Relaxed structures: Ti5Si3 on Cd2SeTe(001)

The contact is strained to fit the semiconductor's face, in one or more orientations, and the learned potential PET-MAD chose the terminations. DFT then relaxed each cell, with the semiconductor's middle held.

A periodic cell with two interfaces (Cd32Se22Si24Te16Ti48), relaxed in r2SCAN:
142
Lattice="9.0005 0 0 0 9.0015 0 3.0949 -4.4578 40.3123" pbc="T T T"
Cd 2.25 2.25 0
Cd 6.75 2.25 0
Cd 2.25 6.751 0
Cd 6.75 6.751 0
Te 4.5 2.25 1.693
Te 9 2.25 1.693
Te 4.5 6.751 1.693
Te 9 6.751 1.693
Cd 4.5 0 3.384
Cd 9 0 3.384
Cd 4.5 4.501 3.384
Cd 9 4.501 3.384
Se 2.25 0 4.854
Se 6.75 0 4.854
Se 2.25 4.501 4.854
Se 6.75 4.501 4.854
Cd 2.25 2.25 6.324
Cd 6.75 2.25 6.324
Cd 2.25 6.751 6.324
Cd 6.75 6.751 6.324
Te 8.985 2.661 7.928
Te 4.507 1.742 8.039
Te 4.519 6.402 7.983
Te 8.966 6.9 8.112
Cd 5.718 4.113 9.234
Cd 8.963 0.349 9.526
Cd 4.305 -0.791 10.105
Cd 8.503 4.711 10.06
Se 1.818 1.899 11.045
Ti 4.496 1.93 11.011
Se 3.691 4.288 11.238
Se 7.088 1.475 11.43
Se 1.53 7.271 11.6
Se 6.031 6.278 11.996
Ti 6.121 3.808 12.325
Ti 9.034 3.207 12.518
Ti 2.988 0.2 12.585
Ti 5.785 -0.421 12.731
Ti 8.41 6.118 12.695
Ti 3.57 6.167 12.798
Ti 2.818 3.144 13.336
Si 4.805 1.704 13.683
Si 1.304 5.008 13.862
Ti 1.426 -1.284 14.138
Si 9.997 1.268 14.075
Ti 7.46 1.709 14.064
Si 7.844 -0.878 14.266
Si 7.615 4.275 14.477
Si 3.975 -1.138 14.593
Ti 5.935 6.22 14.838
Ti 5.941 0.284 15.572
Ti 2.964 1.046 15.626
Ti 5.201 3.319 15.583
Ti 8.958 6.248 15.639
Ti 9.733 3.203 15.705
Ti 2.96 5.513 15.66
Ti 8.967 0.28 16.361
Si 1.913 -1.29 16.708
Si 7.364 2.202 16.676
Si 7.05 -1.625 16.991
Ti 7.472 4.785 17.095
Ti 4.489 -1.188 17.153
Si 4.911 5.238 17.229
Si 4.615 1.404 17.549
Si 10.047 4.902 17.606
Ti 3.022 3.342 17.923
Ti 9.011 -1.886 18.634
Ti 6.779 0.319 18.636
Ti 2.26 0.354 18.649
Ti 9.02 2.554 18.638
Ti 6.034 3.329 18.627
Ti 2.995 6.346 18.655
Ti 6.013 6.338 19.362
Si 4.425 -0.719 19.721
Si 7.983 4.764 19.666
Ti 4.554 1.871 20.133
Si 4.128 4.445 20.055
Ti 1.559 4.891 20.172
Si 1.983 2.3 20.291
Si 1.648 -1.531 20.61
Si 7.125 1.966 20.575
Ti 9.061 0.398 20.948
Ti 6.054 -0.366 21.647
Ti 9.078 3.427 21.632
Ti 6.088 4.151 21.641
Ti 8.28 6.443 21.574
Ti 3.11 0.396 21.684
Ti 3.82 6.383 21.673
Ti 3.121 3.473 22.42
Si 5.09 1.83 22.715
Si 10.39 5.413 22.779
Si 10.252 1.574 22.978
Ti 7.656 1.921 23.144
Ti 10.547 -1.01 23.239
Si 8.004 -0.647 23.198
Si 7.776 4.643 23.452
Si 4.217 -1.002 23.57
Ti 6.103 -2.557 23.887
Ti 3.248 1.125 24.552
Ti 5.669 3.473 24.608
Ti 9.745 3.507 24.588
Ti 6.067 0.429 24.721
Ti 8.882 -2.509 24.83
Ti 2.928 5.936 24.765
Se 3.234 3.494 25.145
Se 7.767 2.137 25.672
Se 10.909 -0.797 25.846
Se 6.937 -1.536 26.175
Ti 4.459 -1.272 26.179
Se 9.97 5.093 26.651
Cd 5.725 4.891 27.113
Cd 4.952 1.634 27.171
Cd 9.445 2.718 28.004
Cd 9.965 -2.074 28.661
Te 3.66 -2.014 29.172
Te 2.959 2.352 29.216
Te 7.129 2.286 29.447
Te 7.422 -2.26 29.569
Cd 3.217 4.642 30.887
Cd 3.12 0.146 31.009
Cd 7.578 0.063 31.13
Cd 7.643 4.478 31.197
Se 9.881 0.045 32.502
Se 9.981 4.547 32.483
Se 5.299 0.062 32.568
Se 5.314 4.546 32.555
Cd 5.345 -2.207 33.988
Cd 9.845 -2.207 33.988
Cd 5.345 2.293 33.988
Cd 9.845 2.293 33.988
Te 3.095 -2.207 35.681
Te 7.595 -2.207 35.681
Te 3.095 2.293 35.681
Te 7.595 2.293 35.681
Cd 3.095 0.043 37.373
Cd 7.595 0.043 37.373
Cd 3.095 4.544 37.373
Cd 7.595 4.544 37.373
Se 5.345 0.043 38.842
Se 9.845 0.043 38.842
Se 5.345 4.544 38.842
Se 9.845 4.544 38.842
